Relaxed structures: P4/nmm LaSF(001) on Fm-3m BaO(100)

1 cell of LaSF(001) on 1 of BaO(100), with [010] along [011]; the film is strained by −3.4% and −3.4% in the plane and +3.8% along its normal. The learned potential PET-MAD placed the film on the substrate, for up to three pairs of terminations. DFT then relaxed up to 6 Å on each side of the interface, with the rest of the substrate held and the rest of the film rigid, and the same atoms of each slab alone.

The interface (7 Ba, 6 F, 6 La, 7 O and 6 S atoms), relaxed in r2SCAN+rVV10:
32
Lattice="3.9007 0 0 0 3.9007 0 0 0 53.76" pbc="T T F"
Ba 3.9 3.9 7.133
O 1.946 1.942 7.271
O 3.893 0.004 9.804
Ba 1.953 1.954 9.862
Ba 0 0 12.642
O 1.95 1.95 12.642
O 0 0 15.401
Ba 1.95 1.95 15.401
Ba 0 0 18.159
O 1.95 1.95 18.159
Ba 1.964 1.962 20.94
O 0.015 0.013 20.961
O 1.991 1.985 23.576
Ba 0.025 0.022 23.693
S 0.128 0.115 26.947
La 2.079 2.066 27.886
F 2.081 0.119 29.521
F 0.132 2.067 29.521
La 0.133 0.118 31.185
S 2.083 2.069 32.068
S 0.133 0.118 34.183
La 2.083 2.068 35.081
F 2.083 0.118 36.724
F 0.133 2.068 36.722
La 0.133 0.118 38.366
S 2.083 2.069 39.263
S 0.133 0.118 41.379
La 2.081 2.066 42.278
F 2.083 0.117 43.933
F 0.137 2.068 43.931
La 0.13 0.118 45.598
S 2.08 2.073 46.569

The strained slab of P4/nmm LaSF(001) alone (6 F, 6 La and 6 S atoms), relaxed in r2SCAN+rVV10:
18
Lattice="3.9007 0 0 0 3.9007 0 0 0 33.6" pbc="T T F"
S 0.15 0.132 6.975
La 2.1 2.083 7.952
F 2.101 0.132 9.598
F 0.15 2.082 9.598
La 0.15 0.132 11.246
S 2.1 2.083 12.146
S 0.15 0.132 14.261
La 2.1 2.082 15.16
F 2.1 0.132 16.803
F 0.15 2.082 16.8
La 0.15 0.132 18.444
S 2.1 2.083 19.342
S 0.15 0.132 21.457
La 2.098 2.08 22.356
F 2.1 0.131 24.012
F 0.154 2.082 24.01
La 0.147 0.132 25.677
S 2.097 2.087 26.647
